Relaxed surfaces of HfScSb (I4/mmm)

Miller indices refer to the conventional cell with roughly a = 4.2 Å, c = 15.6 Å. A slab's termination, or an adsorbate's site, needn't be the most stable one. Unless it was free, the lattice is the bulk crystal's, which may come from another functional.

A (001) slab (2 Hf, 2 Sb and 2 Sc atoms), relaxed in r2SCAN:
6
Lattice="4.1528 0 0 0 4.1528 0 0 0 20.4751" pbc="T T F"
Sc 0 0 7.716
Sb 2.076 2.076 7.974
Hf 2.076 0 10.238
Hf 0 2.076 10.238
Sb 2.076 2.076 12.501
Sc 0 0 12.759

A (001) slab with H added as an adsorbate (1 H, 4 Hf, 4 Sb and 4 Sc atoms), relaxed in r2SCAN with the first 8 atoms held:
13
Lattice="4.1528 4.1528 0 -4.1528 4.1528 0 0 0 20.4751" pbc="T T F"
Sc 0 0 6.466
Sc 0 4.153 6.466
Sb -2.076 2.076 6.724
Sb 2.076 2.076 6.724
Hf 0 2.076 8.988
Hf -2.076 4.153 8.988
Hf 2.076 4.153 8.988
Hf 0 6.229 8.988
Sb -1.873 6.229 11.219
Sb 1.873 6.229 11.219
Sc 0 0.352 11.743
Sc 0 3.801 11.743
H 0 2.076 12.897

A (001) slab with H added as an adsorbate (1 H, 4 Hf, 4 Sb and 4 Sc atoms), relaxed in r2SCAN with the first 8 atoms held:
13
Lattice="4.1528 4.1528 0 -4.1528 4.1528 0 0 0 20.4751" pbc="T T F"
Sc 0 0 6.466
Sc 0 4.153 6.466
Sb -2.076 2.076 6.724
Sb 2.076 2.076 6.724
Hf 0 2.076 8.988
Hf -2.076 4.153 8.988
Hf 2.076 4.153 8.988
Hf 0 6.229 8.988
Sb -2.077 2.078 11.25
Sb 2.077 2.078 11.25
Sc 0 0 11.621
Sc 0 4.156 11.816
H 0 4.064 13.648

A (001) slab (4 Hf, 4 Sb and 4 Sc atoms), relaxed in r2SCAN with the first 8 atoms held:
12
Lattice="4.1528 4.1528 0 -4.1528 4.1528 0 0 0 20.4751" pbc="T T F"
Sc 0 0 6.466
Sc 0 4.153 6.466
Sb -2.076 2.076 6.724
Sb 2.076 2.076 6.724
Hf 0 2.076 8.988
Hf -2.076 4.153 8.988
Hf 2.076 4.153 8.988
Hf 0 6.229 8.988
Sb -2.077 2.076 11.252
Sb 2.077 2.076 11.252
Sc 0 0.003 11.503
Sc 0 4.15 11.503
